Relaxed structures: R-3 ZnPdF6(0001) on R-3 CaPtF6(01-12)

4 cells of ZnPdF6(0001) on 3 of CaPtF6(01-12), with [11-20] along [2-1-10]; the film is strained by +4.2% and +2.9% in the plane and −3.1% along its normal. The learned potential PET-MAD placed the film on the substrate, for up to three pairs of terminations. DFT then relaxed up to 6 Å on each side of the interface, with the rest of the substrate held and the rest of the film rigid, and the same atoms of each slab alone.

The interface (15 Ca, 186 F, 16 Pd, 15 Pt and 16 Zn atoms), relaxed in r2SCAN+rVV10:
248
Lattice="5.0675 0 0 0 17.3325 0 0 0 50.4" pbc="T T F"
F 3.464 0.217 7.536
F 3.464 5.995 7.536
F 3.464 11.773 7.536
F 1.065 0.809 8.605
F 1.885 3.914 8.553
F 1.065 6.587 8.605
F 1.885 9.692 8.553
F 1.065 12.364 8.605
F 1.885 15.469 8.553
Pt 2.625 5.602 9.2
Pt 2.625 11.379 9.2
Pt 2.625 17.157 9.2
Ca 0.141 2.684 9.328
Ca 0.141 8.461 9.328
Ca 0.141 14.239 9.328
F 3.348 1.51 9.844
F 4.182 4.605 9.782
F 3.348 7.287 9.844
F 4.182 10.383 9.782
F 3.348 13.065 9.844
F 4.182 16.16 9.782
F 1.783 5.184 10.939
F 1.783 10.961 10.939
F 1.783 16.739 10.939
F 0.885 2.327 11.362
F 0.885 8.105 11.362
F 0.885 13.882 11.362
F 4.359 0.303 12.435
F 3.521 2.965 12.395
F 4.359 6.08 12.435
F 3.521 8.743 12.395
F 4.359 11.858 12.435
F 3.521 14.52 12.395
Pt 0 1.999 13.061
Ca 2.534 4.888 13.061
Pt 0 7.776 13.061
Ca 2.534 10.665 13.061
Pt 0 13.554 13.061
Ca 2.534 16.443 13.061
F 1.564 1.044 13.72
F 0.708 3.704 13.68
F 1.564 6.822 13.72
F 0.708 9.482 13.68
F 1.564 12.599 13.72
F 0.708 15.259 13.68
F 4.212 1.666 14.778
F 4.212 7.443 14.778
F 4.212 13.22 14.778
F 3.389 4.555 15.128
F 3.389 10.332 15.128
F 3.389 16.11 15.128
F 1.825 2.516 16.227
F 0.97 5.176 16.186
F 1.825 8.294 16.227
F 0.97 10.954 16.186
F 1.825 14.071 16.227
F 0.97 16.731 16.186
Ca 0 1.333 16.845
Pt 2.534 4.221 16.845
Ca 0 7.11 16.845
Pt 2.534 9.999 16.845
Ca 0 12.888 16.845
Pt 2.534 15.776 16.845
F 3.242 0.149 17.464
F 4.098 3.267 17.505
F 3.242 5.926 17.464
F 4.098 9.044 17.505
F 3.242 11.704 17.464
F 4.098 14.822 17.505
F 1.678 3.888 18.562
F 1.678 9.665 18.562
F 1.678 15.443 18.562
F 0.856 1 18.912
F 0.856 6.777 18.912
F 0.856 12.555 18.912
F 3.504 1.621 19.97
F 4.359 4.739 20.011
F 3.504 7.398 19.97
F 4.359 10.516 20.011
F 3.504 13.176 19.97
F 4.359 16.294 20.011
Pt 0.003 0.655 20.635
Ca 2.541 3.545 20.634
Pt 0.008 6.448 20.604
Ca 2.544 9.331 20.604
Pt 5.065 12.222 20.621
Ca 2.536 15.108 20.597
F 1.629 5.527 21.11
F 0.708 2.358 21.232
F 0.684 8.179 21.154
F 1.563 11.264 21.232
F 0.686 13.944 21.201
F 1.574 17.046 21.26
F 4.288 6.11 22.346
F 4.221 11.919 22.344
F 4.291 0.251 22.383
F 3.284 2.698 22.689
F 3.369 9.334 22.703
F 3.114 14.99 22.77
F 1.056 4.19 23.244
F 1.835 7.002 23.274
F 1.506 12.735 23.545
F 0.812 9.588 23.616
F 1.241 1.514 24.034
F 0.668 15.459 23.973
Pt 2.374 8.602 24.207
Pt 2.294 3.129 24.271
Pt 2.218 14.342 24.344
Ca 0.191 5.957 24.424
Ca 4.888 11.386 24.466
F 3.345 4.726 24.589
Ca 4.685 0.068 24.659
F 3.921 7.652 24.832
F 3.767 13.285 24.821
F 2.951 10.266 25.073
F 2.958 15.971 25.143
F 3.571 1.986 25.197
F 1.352 7.738 25.599
F 1.174 3.886 25.732
F 1.284 13.544 25.858
F 0.437 1.499 27.044
F 0.302 10.482 27.041
F 4.768 5.06 27.23
F 2.528 11.805 27.426
F 4.827 16.179 27.403
F 2.698 0.3 27.512
F 2.737 2.966 27.484
F 2.383 6.157 27.45
F 4.697 7.636 27.475
F 2.579 9.095 27.541
F 4.579 13.537 27.468
F 2.365 15.034 27.594
Zn 1.494 4.439 27.709
Zn 1.424 13.345 27.877
Pd 1.744 1.607 28.401
Pd 1.634 10.417 28.402
Pd 3.987 6.273 28.497
Pd 3.983 14.971 28.564
F 0.709 3.182 29.205
F 0.65 11.952 29.324
F 0.784 0.32 29.463
F 3.224 4.718 29.487
F 0.572 6.203 29.504
F 0.749 9.094 29.491
F 0.593 14.801 29.531
F 3.128 13.523 29.601
F 3.157 1.794 29.728
F 3.204 7.51 29.71
F 3.094 10.525 29.689
F 3.28 16.305 29.729
Zn 4.075 3.281 30.628
Zn 4.058 11.954 30.632
Zn 1.473 7.656 30.66
Zn 1.51 16.294 30.692
F 2.458 0.33 31.782
F 4.782 1.798 31.778
F 2.363 3.392 31.77
F 4.991 4.663 31.782
F 2.248 6.131 31.778
F 4.897 7.725 31.77
F 2.458 8.996 31.782
F 4.782 10.464 31.778
F 2.363 12.058 31.77
F 4.991 13.329 31.782
F 2.248 14.797 31.778
F 4.897 16.392 31.77
Pd 4.046 0.393 32.867
Pd 1.512 4.726 32.867
Pd 4.046 9.059 32.867
Pd 1.512 13.392 32.867
F 0.77 3.321 33.949
F 3.304 7.654 33.949
F 0.77 11.987 33.949
F 3.304 16.32 33.949
F 0.57 0.452 33.95
F 3.194 1.728 33.961
F 3.104 4.785 33.95
F 0.66 6.061 33.961
F 0.57 9.118 33.95
F 3.194 10.394 33.961
F 3.104 13.451 33.95
F 0.66 14.727 33.961
Zn 1.509 1.837 35.068
Zn 4.043 6.17 35.068
Zn 1.509 10.503 35.068
Zn 4.043 14.836 35.068
F 2.248 0.353 36.185
F 4.897 1.948 36.176
F 2.458 3.219 36.189
F 4.782 4.686 36.185
F 2.363 6.281 36.176
F 4.991 7.552 36.189
F 2.248 9.02 36.185
F 4.897 10.614 36.176
F 2.458 11.885 36.189
F 4.782 13.353 36.185
F 2.363 14.947 36.176
F 4.991 16.218 36.189
Pd 4.046 3.282 37.274
Pd 1.512 7.615 37.274
Pd 4.046 11.948 37.274
Pd 1.512 16.281 37.274
F 0.66 0.283 38.368
F 3.304 1.876 38.356
F 0.57 3.341 38.357
F 3.194 4.617 38.368
F 0.77 6.209 38.356
F 3.104 7.674 38.357
F 0.66 8.95 38.368
F 3.304 10.542 38.356
F 0.57 12.007 38.357
F 3.194 13.283 38.368
F 0.77 14.876 38.356
F 3.104 16.34 38.357
Zn 4.038 0.36 39.425
Zn 4.038 9.027 39.425
Zn 1.526 4.747 39.456
Zn 1.526 13.413 39.456
F 2.362 0.454 40.536
F 2.362 9.12 40.536
F 2.446 6.073 40.578
F 4.802 7.598 40.551
F 2.446 14.739 40.578
F 4.802 16.264 40.551
F 4.927 1.801 40.678
F 2.363 3.221 40.705
F 4.919 4.72 40.701
F 4.927 10.467 40.678
F 2.363 11.888 40.705
F 4.919 13.387 40.701
Pd 1.519 1.689 41.737
Pd 4.05 6.271 41.726
Pd 1.519 10.356 41.737
Pd 4.05 14.938 41.726
Zn 4.047 3.308 41.947
Zn 4.047 11.974 41.947
F 3.213 7.569 42.721
F 3.213 16.235 42.721
F 0.78 0.346 42.756
F 3.089 1.789 42.806
F 0.5 6.322 42.788
F 0.78 9.012 42.756
F 3.089 10.455 42.806
F 0.5 14.988 42.788
F 0.678 2.988 42.88
F 3.348 4.877 42.856
F 0.678 11.654 42.88
F 3.348 13.543 42.856

The strained slab of R-3 ZnPdF6(0001) alone (96 F, 16 Pd and 16 Zn atoms), relaxed in r2SCAN+rVV10:
128
Lattice="5.0675 0 0 0 17.3325 0 0 0 28.8" pbc="T T F"
F 2.221 3.105 6.628
F 4.87 5.035 6.596
F 2.221 11.772 6.627
F 4.87 13.701 6.595
F 5.053 1.672 6.699
F 2.451 6.234 6.699
F 5.053 10.34 6.699
F 2.451 14.901 6.698
F 2.314 0.387 6.789
F 4.77 7.673 6.751
F 2.313 9.054 6.788
F 4.77 16.34 6.75
Zn 1.507 4.679 7.491
Zn 1.507 13.346 7.49
Pd 1.502 1.72 7.766
Pd 4.03 6.317 7.752
Pd 1.502 10.387 7.765
Pd 4.03 14.984 7.751
F 0.643 3.291 8.771
F 3.187 4.785 8.769
F 0.616 6.199 8.8
F 0.641 11.957 8.768
F 3.188 13.451 8.767
F 0.616 14.866 8.799
F 0.73 0.41 8.943
F 3.11 1.899 8.915
F 0.73 9.076 8.942
F 3.11 10.566 8.914
F 3.199 7.549 8.955
F 3.199 16.216 8.954
Zn 4.025 3.252 9.973
Zn 1.511 7.644 10.02
Zn 4.025 11.918 9.973
Zn 1.511 16.311 10.02
F 2.452 0.324 11.116
F 4.776 1.791 11.112
F 2.358 3.386 11.103
F 4.986 4.657 11.116
F 2.243 6.124 11.112
F 4.891 7.719 11.103
F 2.452 8.99 11.116
F 4.776 10.457 11.112
F 2.358 12.052 11.103
F 4.986 13.323 11.116
F 2.243 14.79 11.112
F 4.891 16.385 11.103
Pd 4.041 0.386 12.201
Pd 1.507 4.72 12.201
Pd 4.041 9.053 12.201
Pd 1.507 13.386 12.201
F 0.565 0.446 13.284
F 3.188 1.721 13.295
F 0.765 3.314 13.282
F 3.098 4.779 13.284
F 0.655 6.054 13.295
F 3.299 7.647 13.282
F 0.565 9.112 13.284
F 3.188 10.387 13.295
F 0.765 11.98 13.282
F 3.098 13.445 13.284
F 0.655 14.721 13.295
F 3.299 16.313 13.282
Zn 1.504 1.83 14.402
Zn 4.037 6.163 14.402
Zn 1.504 10.496 14.402
Zn 4.037 14.829 14.402
F 2.243 0.347 15.519
F 4.891 1.941 15.51
F 2.452 3.212 15.522
F 4.776 4.68 15.519
F 2.358 6.274 15.51
F 4.986 7.545 15.522
F 2.243 9.013 15.519
F 4.891 10.607 15.51
F 2.452 11.879 15.522
F 4.776 13.346 15.519
F 2.358 14.941 15.51
F 4.986 16.212 15.522
Pd 4.041 3.275 16.608
Pd 1.507 7.608 16.608
Pd 4.041 11.941 16.608
Pd 1.507 16.274 16.608
F 0.655 0.277 17.702
F 3.299 1.87 17.689
F 0.565 3.334 17.691
F 3.188 4.61 17.702
F 0.765 6.203 17.689
F 3.098 7.668 17.691
F 0.655 8.943 17.702
F 3.299 10.536 17.689
F 0.565 12.001 17.691
F 3.188 13.276 17.702
F 0.765 14.869 17.689
F 3.098 16.334 17.691
Zn 4.032 0.354 18.759
Zn 1.52 4.74 18.79
Zn 4.032 9.02 18.759
Zn 1.52 13.406 18.79
F 2.356 0.448 19.87
F 2.44 6.067 19.912
F 4.797 7.591 19.884
F 2.356 9.114 19.87
F 2.44 14.733 19.912
F 4.797 16.257 19.884
F 4.922 1.794 20.011
F 2.358 3.215 20.039
F 4.914 4.714 20.035
F 4.922 10.46 20.011
F 2.358 11.881 20.039
F 4.914 13.38 20.035
Pd 1.514 1.683 21.07
Pd 4.045 6.265 21.059
Pd 1.514 10.349 21.07
Pd 4.045 14.931 21.059
Zn 4.042 3.301 21.28
Zn 4.042 11.968 21.28
F 0.775 0.339 22.09
F 3.084 1.782 22.139
F 0.495 6.315 22.122
F 3.208 7.562 22.054
F 0.775 9.005 22.09
F 3.084 10.448 22.139
F 0.495 14.981 22.122
F 3.208 16.228 22.054
F 0.673 2.982 22.214
F 3.343 4.871 22.19
F 0.673 11.648 22.214
F 3.343 13.537 22.19
